Relaxed structures from a DFT study of the reaction Ir(acac)3* → Ir(CH3C(O)CC(CH3)O)(acac)2* + H* on Ir(111) precovered with 11.2 Al per nm²

They can include metastable forms and reference structures, such as a clean host or a free molecule. Learned potentials proposed many of the starting structures, and made any amorphous part.

A slab (Al18Ir150), relaxed in rev-vdW-DF2 with the first 100 atoms held:
168
Lattice="13.643 0 0 -6.8215 11.8152 0 0 0 32.5" pbc="T T F"
Ir 1.364 0.788 6
Ir 4.093 0.788 6
Ir 6.821 0.788 6
Ir 9.55 0.788 6
Ir 12.279 0.788 6
Ir 0 3.151 6
Ir 2.729 3.151 6
Ir 5.457 3.151 6
Ir 8.186 3.151 6
Ir 10.914 3.151 6
Ir -1.364 5.514 6
Ir 1.364 5.514 6
Ir 4.093 5.514 6
Ir 6.822 5.514 6
Ir 9.55 5.514 6
Ir -2.729 7.877 6
Ir 0 7.877 6
Ir 2.729 7.877 6
Ir 5.457 7.877 6
Ir 8.186 7.877 6
Ir -4.093 10.24 6
Ir -1.364 10.24 6
Ir 1.364 10.24 6
Ir 4.093 10.24 6
Ir 6.822 10.24 6
Ir 0 0 8.228
Ir 2.729 0 8.228
Ir 5.457 0 8.228
Ir 8.186 0 8.228
Ir 10.914 0 8.228
Ir -1.364 2.363 8.228
Ir 1.364 2.363 8.228
Ir 4.093 2.363 8.228
Ir 6.822 2.363 8.228
Ir 9.55 2.363 8.228
Ir -2.729 4.726 8.228
Ir 0 4.726 8.228
Ir 2.729 4.726 8.228
Ir 5.457 4.726 8.228
Ir 8.186 4.726 8.228
Ir -4.093 7.089 8.228
Ir -1.364 7.089 8.228
Ir 1.364 7.089 8.228
Ir 4.093 7.089 8.228
Ir 6.821 7.089 8.228
Ir -5.457 9.452 8.228
Ir -2.729 9.452 8.228
Ir 0 9.452 8.228
Ir 2.729 9.452 8.228
Ir 5.457 9.452 8.228
Ir 0 1.575 10.456
Ir 2.729 1.575 10.456
Ir 5.457 1.575 10.456
Ir 8.186 1.575 10.456
Ir 10.914 1.575 10.456
Ir -1.364 3.938 10.456
Ir 1.364 3.938 10.456
Ir 4.093 3.938 10.456
Ir 6.822 3.938 10.456
Ir 9.55 3.938 10.456
Ir -2.729 6.301 10.456
Ir 0 6.301 10.456
Ir 2.729 6.301 10.456
Ir 5.457 6.301 10.456
Ir 8.186 6.301 10.456
Ir -4.093 8.665 10.456
Ir -1.364 8.665 10.456
Ir 1.364 8.665 10.456
Ir 4.093 8.665 10.456
Ir 6.821 8.665 10.456
Ir -5.457 11.027 10.456
Ir -2.729 11.027 10.456
Ir 0 11.027 10.456
Ir 2.729 11.027 10.456
Ir 5.457 11.027 10.456
Ir 1.364 0.788 12.684
Ir 4.093 0.788 12.684
Ir 6.821 0.788 12.684
Ir 9.55 0.788 12.684
Ir 12.279 0.788 12.684
Ir 0 3.151 12.684
Ir 2.729 3.151 12.684
Ir 5.457 3.151 12.684
Ir 8.186 3.151 12.684
Ir 10.914 3.151 12.684
Ir -1.364 5.514 12.684
Ir 1.364 5.514 12.684
Ir 4.093 5.514 12.684
Ir 6.822 5.514 12.684
Ir 9.55 5.514 12.684
Ir -2.729 7.877 12.684
Ir 0 7.877 12.684
Ir 2.729 7.877 12.684
Ir 5.457 7.877 12.684
Ir 8.186 7.877 12.684
Ir -4.093 10.24 12.684
Ir -1.364 10.24 12.684
Ir 1.364 10.24 12.684
Ir 4.093 10.24 12.684
Ir 6.822 10.24 12.684
Ir 0.01 0.007 14.887
Ir -1.362 2.361 14.876
Ir 1.371 2.359 14.903
Ir 4.087 2.369 14.898
Ir 6.824 2.363 14.888
Ir 9.549 2.358 14.918
Ir -2.722 4.727 14.916
Ir 0.006 4.735 14.894
Ir 2.737 4.71 14.896
Ir 5.45 4.723 14.88
Ir 8.19 4.726 14.89
Ir -1.348 7.088 14.9
Ir 1.369 7.091 14.892
Ir 4.092 7.088 14.898
Ir 6.819 7.097 14.899
Ir 9.548 7.085 14.889
Ir -0.006 9.447 14.883
Ir 2.734 9.448 14.91
Ir -5.454 9.451 14.892
Ir -2.717 9.454 14.891
Ir 5.454 9.45 14.907
Ir -4.094 11.813 14.907
Ir -1.363 11.81 14.89
Ir 1.366 11.814 14.903
Ir 4.089 11.806 14.902
Ir -0.029 1.587 17.149
Ir 5.463 1.566 17.091
Ir 10.915 1.582 17.127
Ir -1.356 3.934 17.134
Ir 1.345 3.949 17.13
Ir 6.827 3.946 17.094
Ir -2.719 6.304 17.132
Ir -0.002 6.3 17.144
Ir 2.718 6.31 17.109
Ir 5.463 6.305 17.103
Ir 8.199 6.313 17.145
Ir -4.099 8.66 17.113
Ir 1.359 8.664 17.129
Ir -5.473 11.009 17.137
Ir -2.728 11.018 17.144
Ir 0.003 11.026 17.121
Ir 5.452 11.026 17.122
Ir 2.734 1.569 17.196
Ir 9.534 3.948 17.207
Ir 4.106 3.954 17.246
Ir -1.36 8.65 17.173
Ir 6.826 8.655 17.155
Ir 2.74 11.035 17.151
Ir 8.158 1.567 17.253
Ir 4.084 8.657 17.288
Al -1.273 5.57 19.142
Al 6.733 11.769 19.14
Al 6.534 0.595 19.191
Al 9.589 0.783 19.222
Al 4.242 2.299 19.189
Al 1.235 2.438 19.169
Al 11.062 3.092 19.184
Al 8.018 3.241 19.217
Al 2.557 4.871 19.177
Al 5.673 4.859 19.166
Al 9.584 5.64 19.205
Al 2.419 7.723 19.201
Al 5.53 7.708 19.212
Al 8.264 8.038 19.19
Al -2.749 9.328 19.161
Al 0.074 9.468 19.154
Al 4.206 10.321 19.218
Al -4.12 11.699 19.181
